Relaxed crystal structures

NaCuO2 (P21/c), relaxed in r2SCAN+U:
{"group": "P2_1/c", "cell": {"a": 5.323, "b": 6.476, "c": 5.196, "beta": 101.69}, "sites": [["Na", "4e", 0.2221, 0.1254, 0.5015], ["Cu", "4e", 0.2961, 0.6336, 0.5114], ["O", "4e", 0.1074, 0.6871, 0.7687], ["O", "4e", 0.4821, 0.0743, 0.2057]]}
